Relaxed structures from a DFT study of an ordered monolayer of the alkene C12H7F17 (Si-H* + R-CH=CH2 → Si-CH2CH2R*, R = 1H,1H,2H,2H-perfluorodecyl) on Si(100)-(2×1), with one H on each dimer atom

They can include metastable forms, forms that only their symmetry keeps from distorting, and reference structures, such as a clean host or a free molecule. Many lattices were held, and may come from another functional. Learned potentials proposed many of the starting structures, and made any amorphous part.

A slab (24 C, 34 F, 26 H and 28 Si atoms), relaxed in rev-vdW-DF2 with the first 16 atoms held:
112
Lattice="5.4358 -5.4358 0 5.4358 5.4358 0 0 0 48" pbc="T T F"
H 3.521 -1.914 1
H 4.632 -0.804 1
H 0.806 0.806 1.006
H 6.239 0.804 1
H 1.912 1.912 1.006
H 7.35 1.914 1
H 3.524 3.523 1.006
H 4.63 4.63 1.006
Si 2.718 -2.718 1.928
Si 0 0 1.928
Si 5.436 0 1.928
Si 2.718 2.718 1.928
Si 4.077 -4.077 3.287
Si 1.359 -1.359 3.287
Si 6.795 -1.359 3.287
Si 4.077 1.359 3.287
Si 5.409 -2.695 4.653
Si 2.737 -0.024 4.659
Si 8.131 0.027 4.664
Si 5.461 2.698 4.66
Si 6.784 -4.077 5.943
Si 4.083 4.083 5.953
Si 4.075 -1.362 6.105
Si 6.795 1.368 6.118
Si 5.433 -5.426 7.297
Si 8.147 -2.718 7.261
Si 2.722 -2.708 7.535
Si 5.429 -0.002 7.512
Si 4.145 -4.145 8.809
Si 6.88 -1.42 8.761
Si 1.3 -1.261 8.798
Si 3.975 1.417 8.76
Si 5.952 -3.198 10.007
Si 8.661 -0.519 10.033
Si 4.919 3.216 9.957
Si 2.23 0.506 10.085
H 5.516 -2.709 11.367
H 5.237 2.853 11.386
H 3.557 -0.934 11.548
H 6.34 0.687 11.554
C 2.924 -0.055 11.782
C 8.244 -0.328 11.883
H 3.62 0.732 12.131
H 7.919 -1.341 12.2
H 7.61 1.716 12.234
C 7.177 0.698 12.278
H 9.183 -0.129 12.434
H 1.174 -1.113 12.544
H 6.019 -4.15 12.748
C 1.939 -0.402 12.908
C 1.255 0.835 13.495
H 6.018 -0.515 13.637
H 5.055 1.91 13.614
H 2.493 -0.922 13.712
C 6.643 0.396 13.683
H 2.02 1.596 13.733
C 5.841 1.548 14.298
F 4.179 -3.3 14.447
H 7.487 0.16 14.351
H 6.507 2.397 14.524
H 10.577 -0.27 14.572
C 5.902 -4.929 14.763
C 5.18 -3.717 15.321
F 4.165 0.183 15.294
F 6.041 -2.649 15.464
H 1.143 0.12 15.542
C 5.169 1.101 15.583
F 3.583 2.863 15.587
F 6.073 0.461 16.399
C 4.522 2.266 16.397
F 9.001 0.46 16.5
C 4.523 -4.012 16.708
F 2.886 -2.286 16.662
F 5.505 3.187 16.655
F 5.499 -4.54 17.507
C 3.861 -2.811 17.468
F 2.85 0.97 17.485
F 4.809 -1.858 17.694
F 7.701 -1.795 17.816
C 3.85 1.863 17.757
F 4.791 1.25 18.527
F 7.638 1.355 18.627
C 3.231 3.054 18.58
F 4.215 3.965 18.838
C 3.222 -3.203 18.854
F 1.736 -1.333 18.923
F 4.179 -3.821 19.603
F 6.978 -3.648 19.691
C 2.65 -1.997 19.689
C 8.025 -2.814 19.953
F 3.672 -1.146 19.995
F 6.615 -0.887 20.081
F 3.521 1.946 20.683
F 6.235 2.33 20.699
C 7.492 -1.621 20.826
C 7.377 3 21.026
F 8.547 -0.827 21.177
F 0.766 -0.374 21.3
F 8.198 2.156 21.718
F 5.579 -2.669 21.801
C 1.554 -1.258 21.98
C 6.753 -2.064 22.139
F 2.686 -0.62 22.398
F 5.706 0.077 22.486
F 7.522 -2.953 22.832
F 5.024 3.178 22.963
C 6.408 -0.891 23.118
C 6.206 3.754 23.269
F 7.526 -0.35 23.646
F 6.932 2.893 24.016
F 5.967 4.867 23.999
F 5.652 -1.386 24.124

A slab (24 C, 34 F, 26 H and 28 Si atoms), relaxed in rev-vdW-DF2 with the first 16 atoms held:
112
Lattice="5.4358 -5.4358 0 5.4358 5.4358 0 0 0 48" pbc="T T F"
H 3.521 -1.914 1
H 4.632 -0.804 1
H 0.806 0.806 1.006
H 6.239 0.804 1
H 1.912 1.912 1.006
H 7.35 1.914 1
H 3.524 3.523 1.006
H 4.63 4.63 1.006
Si 2.718 -2.718 1.928
Si 0 0 1.928
Si 5.436 0 1.928
Si 2.718 2.718 1.928
Si 4.077 -4.077 3.287
Si 1.359 -1.359 3.287
Si 6.795 -1.359 3.287
Si 4.077 1.359 3.287
Si 5.415 -2.692 4.657
Si 2.741 -0.028 4.66
Si 8.124 0.023 4.657
Si 5.46 2.697 4.663
Si 9.507 -1.355 5.947
Si 1.361 1.361 5.943
Si 4.08 -1.363 6.115
Si 6.793 1.355 6.117
Si 5.41 -5.406 7.268
Si 2.736 2.698 7.279
Si 5.437 -0.008 7.533
Si 8.158 2.711 7.526
Si 6.7 4.164 8.724
Si 4.148 -4.147 8.824
Si 6.867 -1.472 8.764
Si 4.017 1.432 8.811
Si 8.654 -0.544 10.009
Si 2.184 0.488 9.992
Si 4.983 3.223 10.037
Si 5.931 -3.208 10.084
H 8.219 -0.168 11.406
H 2.527 -0.014 11.373
H 6.629 2.226 11.595
C 5.589 -2.501 11.841
C 5.65 2.72 11.759
H 4.539 -2.149 11.871
H 6.214 -1.589 11.885
H 4.481 0.911 11.863
H 5.854 3.634 12.35
C 4.698 1.785 12.502
H 10.003 0.372 12.711
H 3.728 2.297 12.657
H 6.812 -3.967 12.9
C 5.897 -3.371 13.072
C 4.752 -4.299 13.485
H 3.822 -3.708 13.575
H 6.112 0.645 13.689
C 5.218 1.274 13.846
H 6.123 -2.703 13.922
H 3.744 -0.337 13.882
C 4.114 0.468 14.541
H 5.524 2.115 14.491
F 8.937 -1.33 14.593
H 0.464 -0.241 14.743
C 5.06 -4.965 14.831
H 3.262 1.129 14.774
C 9.315 -0.276 15.419
F 8.217 0.552 15.524
H 5.361 -4.198 15.565
F 5.552 -1.126 15.575
F 2.936 -1.876 15.794
C 4.579 -0.168 15.831
C 3.424 -0.879 16.61
F 5.15 0.776 16.651
F 5.204 3.657 16.676
C 9.636 -0.855 16.837
F 2.422 0.038 16.802
F 7.963 -2.548 16.85
C 8.46 -1.533 17.624
F 10.118 0.178 17.594
F 4.745 -2.468 17.778
F 7.48 -0.605 17.824
C 3.805 -1.496 17.997
F 7.476 2.336 18.021
C 2.61 -2.134 18.798
F 4.357 -0.513 18.76
F 4.337 2.317 18.847
C 3.43 3.32 19.031
F 7.023 -3.636 19.125
F 1.687 -1.16 19.052
F 9.452 -1.117 19.749
F 3.857 -3.836 19.905
C 7.669 -2.695 19.874
C 3.036 -2.78 20.168
F 6.799 -1.683 20.161
F 6.547 1.251 20.296
F 3.724 -1.854 20.896
F 3.31 0.892 20.926
C 7.277 2.132 21.041
C 2.68 2.064 21.226
F 6.481 3.188 21.386
F 5.996 -4.425 21.549
F 3.558 2.881 21.877
F 8.295 0.21 22.03
C 6.94 -3.692 22.209
C 7.715 1.399 22.358
F 6.381 -2.527 22.645
F 5.542 0.427 22.713
F 8.622 2.157 23.04
F 2.365 -0.3 23.161
C 6.539 1.089 23.344
C 1.914 0.93 23.484
F 6.044 2.223 23.883
F 2.87 1.58 24.184
F 7.012 0.308 24.342
F 0.819 0.794 24.267

A slab (24 C, 34 F, 26 H and 28 Si atoms), relaxed in rev-vdW-DF2 with the first 16 atoms held:
112
Lattice="5.4358 -5.4358 0 5.4358 5.4358 0 0 0 48" pbc="T T F"
H 3.521 -1.914 1
H 4.632 -0.804 1
H 0.806 0.806 1.006
H 6.239 0.804 1
H 1.912 1.912 1.006
H 7.35 1.914 1
H 3.524 3.523 1.006
H 4.63 4.63 1.006
Si 2.718 -2.718 1.928
Si 0 0 1.928
Si 5.436 0 1.928
Si 2.718 2.718 1.928
Si 4.077 -4.077 3.287
Si 1.359 -1.359 3.287
Si 6.795 -1.359 3.287
Si 4.077 1.359 3.287
Si 5.409 -2.698 4.653
Si 2.736 -0.029 4.659
Si 8.136 0.028 4.664
Si 5.463 2.699 4.66
Si 6.778 -4.088 5.944
Si 4.091 4.088 5.955
Si 4.072 -1.37 6.105
Si 6.8 1.369 6.116
Si 8.146 -2.719 7.241
Si 5.437 -5.43 7.321
Si 2.725 -2.716 7.547
Si 5.43 -0.004 7.498
Si 6.871 -1.432 8.738
Si 3.988 1.429 8.733
Si 1.322 -1.261 8.823
Si 9.571 1.279 8.838
Si 5.956 -3.203 10.006
Si 8.641 -0.554 10.032
Si 4.922 3.213 9.952
Si 2.255 0.54 10.07
H 5.58 -2.758 11.4
H 5.214 2.835 11.381
H 6.401 0.836 11.487
H 3.917 -0.361 11.643
C 2.95 0.15 11.815
C 8.105 -0.473 11.859
H 7.597 -1.445 12.03
H 1.828 -1.652 12.178
H 5.673 -5.057 12.307
C 7.177 0.672 12.259
H 3.2 1.113 12.3
H 7.766 1.608 12.307
H 8.994 -0.479 12.51
C 2.07 -0.721 12.72
C 0.756 -0.075 13.172
H 5.699 -0.343 13.477
H 2.649 -1.025 13.612
C 6.505 0.4 13.61
H 5.276 2.211 13.551
H 5.527 4.573 13.559
H 6.988 -3.604 13.942
F 4.578 -2.916 13.981
C 5.949 1.678 14.246
C 6.388 -4.466 14.278
H 7.236 -0.047 14.301
H 6.777 2.36 14.503
C 5.073 -3.916 14.81
F 9.534 0.54 14.846
H 1.496 0.507 15.116
F 4.006 0.68 15.169
C 5.165 1.372 15.502
F 3.821 3.313 15.505
F 6.137 -2.341 16.213
F 3.431 -1.756 16.196
C 5.207 -3.347 16.257
F 5.89 0.557 16.34
C 4.722 2.642 16.297
F 5.822 3.445 16.467
C 3.903 -2.802 16.941
F 8.4 1.644 16.941
F 5.692 -4.366 17.035
F 2.929 1.654 17.478
C 4.064 2.382 17.696
F 8.306 -0.979 17.756
C 4.111 -2.317 18.424
F 5.018 -1.299 18.41
F 2.274 -0.791 18.429
F 4.92 1.646 18.459
C 3.69 3.672 18.515
F 4.842 4.355 18.775
C 2.809 -1.819 19.148
F 4.607 -3.361 19.151
F 7.354 2.586 19.184
F 7.226 -2.701 19.592
C 8.397 -2.062 19.876
F 7.129 -0.056 20.043
C 3.044 -1.328 20.624
F 3.956 -0.314 20.608
F 3.744 2.548 20.627
C 8.049 -0.79 20.733
F 1.252 0.257 20.664
F 9.173 -0.037 20.914
C 1.756 -0.808 21.35
F 3.544 -2.366 21.357
F 6.26 3.631 21.381
F 6.398 -1.954 22.023
C 7.468 -1.115 22.152
F 6.018 0.808 22.326
C 1.97 -0.339 22.828
F 8.429 -1.731 22.899
F 2.878 0.658 22.898
C 6.991 0.132 22.971
F 8.023 0.968 23.214
F 0.786 0.12 23.295
F 2.376 -1.362 23.61
F 6.499 -0.306 24.153

A slab (24 C, 34 F, 32 H and 42 Si atoms), relaxed in rev-vdW-DF2 with the first 24 atoms held:
132
Lattice="0 10.8715 0 -8.1537 2.7179 0 0 0 48" pbc="T T F"
H -3.522 1.914 1
H -7.348 3.524 1.006
H -1.914 3.522 1
H -6.242 4.63 1.006
H -0.804 4.632 1
H -4.63 6.241 1.006
H -3.524 7.348 1.006
H -7.35 8.957 1
H -1.912 8.959 1.006
H -6.239 10.068 1
H -0.806 10.066 1.006
H -4.632 11.675 1
Si 0 0 1.928
Si -2.718 2.718 1.928
Si -5.436 5.436 1.928
Si 0 5.436 1.928
Si -2.718 8.154 1.928
Si -5.436 10.872 1.928
Si -1.359 1.359 3.287
Si -4.077 4.077 3.287
Si -6.795 6.795 3.287
Si -1.359 6.795 3.287
Si -4.077 9.513 3.287
Si -6.795 12.231 3.287
Si -0.026 2.744 4.649
Si -2.692 5.411 4.649
Si -5.414 2.693 4.653
Si -5.458 8.18 4.653
Si -8.131 10.851 4.653
Si -2.74 10.888 4.657
Si -6.809 4.07 5.929
Si -4.069 6.798 5.928
Si -1.36 9.504 5.948
Si -1.355 4.082 6.1
Si -6.797 9.516 6.099
Si -4.077 12.227 6.099
Si -5.442 5.438 7.224
Si -0.011 0.003 7.274
Si -2.707 8.133 7.277
Si -2.71 2.714 7.498
Si -0.002 5.446 7.513
Si -5.438 10.871 7.508
Si -4.15 4.163 8.706
Si -6.702 6.729 8.729
Si -3.988 9.443 8.745
Si -1.293 1.289 8.784
Si -1.43 6.856 8.808
Si -6.877 12.304 8.764
Si -5.918 3.228 9.954
Si -7.62 4.945 9.963
Si -3.234 5.902 10.007
Si -4.906 7.638 9.95
Si -0.525 8.691 10.004
Si -2.257 10.398 10.036
H -5.496 2.857 11.348
H -7.955 5.37 11.37
H -5.29 7.967 11.362
H -0.101 8.333 11.405
H -3.926 11.417 11.514
C -2.981 10.887 11.742
H -2.637 4.272 11.802
C -3.045 5.301 11.812
H -0.256 6.018 11.876
H -1.872 1.834 12.179
H -4.087 5.201 12.17
H -0.23 10.778 12.244
H -3.282 9.953 12.252
H -2.325 7.251 12.519
C -2.123 0.878 12.677
C -0.757 5.782 12.832
C -2.234 6.179 12.781
H -0.685 4.688 12.966
F -6.05 9.512 13.031
C -0.839 11.052 13.124
H -7.759 4.652 13.526
H -2.719 1.139 13.569
F -6.271 2.366 13.609
H -1.102 10.104 13.631
H -2.66 6.084 13.795
F -6.498 7.502 13.889
H -0.128 7.571 13.931
C -0.043 6.472 13.999
C -8.147 3.769 14.062
C -6.72 8.864 14.053
F -3.861 8.793 14.475
C -6.977 2.988 14.622
F -5.509 4.862 14.632
H -0.592 1.412 14.915
H -0.508 6.165 14.95
F -4.07 2.492 15.008
C -5.974 3.856 15.446
C -6.032 9.27 15.388
F -5.976 10.637 15.431
F -7.435 12.857 15.457
C -4.59 8.712 15.631
F -2.997 4.757 15.802
C -4.724 3.117 16.035
F -4.677 7.4 15.992
F -3.342 10.659 16.182
F -1.895 8.167 16.364
F -6.812 8.835 16.428
F -6.68 4.419 16.476
C -3.821 9.512 16.748
C -3.677 4.044 16.756
F -5.144 2.179 16.932
F -2.212 2.155 16.908
F -0.524 4.095 16.869
C -2.627 8.721 17.382
F -1.039 10.502 17.473
C -2.623 3.251 17.612
F -4.324 4.912 17.579
F -4.691 9.839 17.747
C -1.342 4.095 17.965
F -8.022 10.768 18.144
F -1.709 5.38 18.239
F -3.142 7.726 18.157
C -1.675 9.6 18.27
F -6.441 6.585 18.4
F -3.223 2.835 18.763
F -0.371 2.196 19.031
C -0.583 8.789 19.043
F -7.006 13.188 19.039
C -0.541 3.543 19.19
F -2.441 10.275 19.18
C -7.281 6.896 19.406
F -7.375 8.241 19.503
F -1.184 7.951 19.936
C -7.714 12.375 19.85
F -1.261 3.774 20.324
F -6.855 11.538 20.477
F -6.769 6.411 20.56
F -0.195 10.405 20.78

A slab (24 C, 34 F, 32 H and 42 Si atoms), relaxed in rev-vdW-DF2 with the first 24 atoms held:
132
Lattice="5.4358 -5.4358 0 8.1536 8.1536 0 0 0 48" pbc="T T F"
H 3.521 -1.914 1
H 4.632 -0.804 1
H 0.806 0.806 1.006
H 6.239 0.804 1
H 1.912 1.912 1.006
H 7.35 1.914 1
H 3.524 3.523 1.006
H 8.957 3.521 1
H 4.63 4.63 1.006
H 10.068 4.632 1
H 6.241 6.241 1.006
H 7.348 7.348 1.006
Si 2.718 -2.718 1.928
Si 0 0 1.928
Si 5.436 0 1.928
Si 2.718 2.718 1.928
Si 8.154 2.718 1.928
Si 5.436 5.436 1.928
Si 4.077 -4.077 3.287
Si 1.359 -1.359 3.287
Si 6.795 -1.359 3.287
Si 4.077 1.359 3.287
Si 9.513 1.359 3.287
Si 6.795 4.077 3.287
Si 5.413 -2.693 4.662
Si 2.742 -0.02 4.66
Si 8.129 0.019 4.658
Si 5.455 2.69 4.654
Si 10.849 2.744 4.653
Si 8.18 5.414 4.651
Si 4.072 4.065 5.945
Si 6.802 6.8 5.934
Si 1.361 1.361 5.953
Si 4.078 -1.353 6.115
Si 6.786 1.353 6.106
Si 9.516 4.084 6.102
Si 5.446 5.43 7.244
Si 8.148 -2.718 7.297
Si 0.003 -0.002 7.277
Si 2.71 -2.705 7.52
Si 5.428 0.007 7.539
Si 8.146 2.723 7.492
Si 9.585 1.284 8.717
Si 4.149 -4.142 8.763
Si 6.862 -1.431 8.804
Si 1.28 -1.277 8.793
Si 3.985 1.432 8.81
Si 6.734 4.164 8.755
Si 11.378 2.189 9.935
Si 5.938 -3.245 10.018
Si 8.682 -0.482 9.984
Si 4.949 3.245 9.991
Si 7.639 5.937 10.026
Si 2.212 0.485 10.077
H 4.785 -0.338 11.205
H 10.991 2.496 11.349
H 5.52 -2.891 11.422
H 8.36 -0.032 11.384
H 5.371 2.931 11.402
H 9.966 4.78 11.527
C 2.72 -0.085 11.84
H 8.745 3.544 11.828
H 2.405 -1.14 11.936
C 7.971 5.573 11.871
C 4.228 0.023 12.095
C 9.077 4.55 12.148
H 4.509 1.083 12.215
H 7.018 5.249 12.332
H 8.22 6.542 12.344
H 6.711 -0.893 12.484
H 2.153 0.485 12.598
H 11.413 3.635 13.089
H 4.43 -1.834 13.183
C 4.705 -0.773 13.309
C 6.225 -0.644 13.443
F 3.52 3.416 13.554
C 9.502 4.526 13.622
H 6.506 0.392 13.69
H 10.271 2.482 13.815
C 10.637 3.522 13.865
H 9.837 5.538 13.91
F 6.562 -2.885 14.16
H 4.207 -0.42 14.228
H 8.637 4.287 14.264
F 13.346 2.778 14.372
C 6.811 -1.56 14.487
C 8.36 -1.424 14.643
F 8.694 -0.092 14.63
F 3.697 -3.146 15.25
F 5.293 1.968 15.229
C 11.328 3.728 15.195
F 5.671 4.155 15.218
C 12.487 2.708 15.446
F 11.937 1.452 15.46
F 6.244 -1.332 15.723
F 1.878 -0.364 15.895
C 5.064 3.14 15.902
C 3.514 3.384 15.947
F 2.913 2.181 16.175
F 7.792 2.649 16.243
F 10.442 3.611 16.244
F 8.799 6.128 16.687
F 5.567 -3.951 16.833
C 13.316 2.904 16.765
C 1.006 -0.722 16.884
F 8.673 -1.213 16.986
F 6.835 0.954 17.312
C 5.705 3.047 17.333
F 3.948 -0.682 17.401
C 7.079 2.295 17.357
F 9.765 1.316 17.767
F 12.497 2.635 17.825
F 5.889 4.316 17.8
F 3.032 -2.593 18.08
F 4.844 2.384 18.157
C 3.154 -1.261 18.35
C 1.722 -0.619 18.289
F 8.515 3.838 18.473
F 1.842 0.695 18.642
C 7.941 2.614 18.626
F 6.04 -1.71 18.828
C 9.079 1.576 18.902
F 9.08 6.902 19.199
F 8.57 0.423 19.386
C 3.888 -1.097 19.727
F 7.126 2.636 19.724
F 9.93 2.088 19.818
F 4.921 -3.261 19.919
C 5.201 -1.942 19.862
F 4.228 0.214 19.891
F 3.063 -1.471 20.747
F 5.822 -1.585 21.01

A slab (24 C, 34 F, 32 H and 42 Si atoms), relaxed in rev-vdW-DF2 with the first 24 atoms held:
132
Lattice="0 10.8715 0 -8.1537 2.7179 0 0 0 48" pbc="T T F"
H -3.522 1.914 1
H -7.348 3.524 1.006
H -1.914 3.522 1
H -6.242 4.63 1.006
H -0.804 4.632 1
H -4.63 6.241 1.006
H -3.524 7.348 1.006
H -7.35 8.957 1
H -1.912 8.959 1.006
H -6.239 10.068 1
H -0.806 10.066 1.006
H -4.632 11.675 1
Si 0 0 1.928
Si -2.718 2.718 1.928
Si -5.436 5.436 1.928
Si 0 5.436 1.928
Si -2.718 8.154 1.928
Si -5.436 10.872 1.928
Si -1.359 1.359 3.287
Si -4.077 4.077 3.287
Si -6.795 6.795 3.287
Si -1.359 6.795 3.287
Si -4.077 9.513 3.287
Si -6.795 12.231 3.287
Si -5.461 8.178 4.65
Si -5.413 2.696 4.655
Si -0.02 2.738 4.653
Si -2.695 5.411 4.652
Si -8.129 10.849 4.652
Si -2.741 10.896 4.654
Si -6.795 4.075 5.946
Si -4.076 6.8 5.929
Si -1.356 9.514 5.934
Si -4.074 1.364 6.102
Si -1.36 4.07 6.095
Si -6.796 9.512 6.1
Si -5.427 5.442 7.257
Si -2.717 8.157 7.254
Si -0.004 10.866 7.273
Si -2.705 2.711 7.517
Si -0.016 5.438 7.5
Si -5.432 10.872 7.503
Si -6.731 6.727 8.742
Si -3.981 9.457 8.75
Si -1.287 1.263 8.791
Si -4.133 4.162 8.756
Si -1.458 6.859 8.758
Si -6.872 12.289 8.762
Si -4.948 7.672 9.947
Si -5.916 3.212 9.957
Si -7.618 4.917 9.971
Si -3.252 5.96 10.017
Si -0.513 8.637 9.986
Si -2.226 10.364 10.062
H -0.731 5.225 11.344
H -5.505 2.852 11.355
H -7.945 5.28 11.392
H -5.322 8.065 11.357
H -0.101 8.2 11.372
C -2.81 10.822 11.841
H -2.85 1.054 11.913
C -2.799 5.695 11.85
H -3.855 10.474 11.926
H -1.641 3.859 12.002
C -1.485 4.949 12.109
H -8.143 13.246 12.193
H -2.729 6.719 12.271
H -3.644 5.214 12.377
H -7.039 7.526 12.85
H -1.942 9.146 12.932
C -1.988 10.25 13.007
H -0.612 1.044 13.099
C -0.569 10.812 13.092
C -0.917 5.285 13.491
F -5.82 12.599 13.465
H -0.839 6.384 13.562
C -7.683 7.393 13.736
H -7.737 6.311 13.947
F -6.345 3.84 13.956
H -2.515 10.468 13.951
F -4.869 7.352 14.105
H -1.618 4.967 14.28
C -6.527 2.524 14.354
C -7.998 13.04 14.351
H -8.069 11.943 14.452
F -6.831 9.429 14.629
C -7.001 8.074 14.901
F -3.933 3.59 14.98
H -0.306 10.765 15.249
F -3.696 1.407 15.3
C -5.591 7.513 15.264
F -4.243 9.458 15.479
C -5.849 2.356 15.743
C -4.291 2.542 15.782
F -5.75 6.279 15.836
F -7.781 7.99 16.037
F -2.935 6.872 16.097
F -1.575 3.082 16.222
C -4.76 8.433 16.223
F -6.136 11.972 16.208
F -1.863 9.271 16.526
F -6.411 3.273 16.595
C -3.586 7.7 16.973
C -3.738 2.817 17.224
F -5.586 8.961 17.169
C -2.184 2.616 17.355
F -1.918 1.282 17.469
F -4.037 4.106 17.558
C -2.532 8.7 17.575
F -0.659 7.256 17.777
F -7.564 5.368 17.871
F -4.132 6.95 17.969
F -4.354 1.973 18.102
F -1.507 4.693 18.3
F -3.207 9.673 18.257
F -0.085 10.035 18.324
C -1.453 8.074 18.528
C -1.576 3.363 18.595
C -0.148 2.867 18.999
F -6.556 10.77 19.094
F -7.121 7.671 19.2
C -0.546 9.136 19.242
F -2.063 7.338 19.5
F -0.269 1.696 19.686
F -2.409 3.189 19.663
C -7.499 6.581 19.899
C -7.448 11.267 19.975
F -1.294 9.793 20.174
F -6.39 5.957 20.353
F -6.856 12.267 20.667
F -7.808 10.292 20.839
F -0.095 4.252 20.956
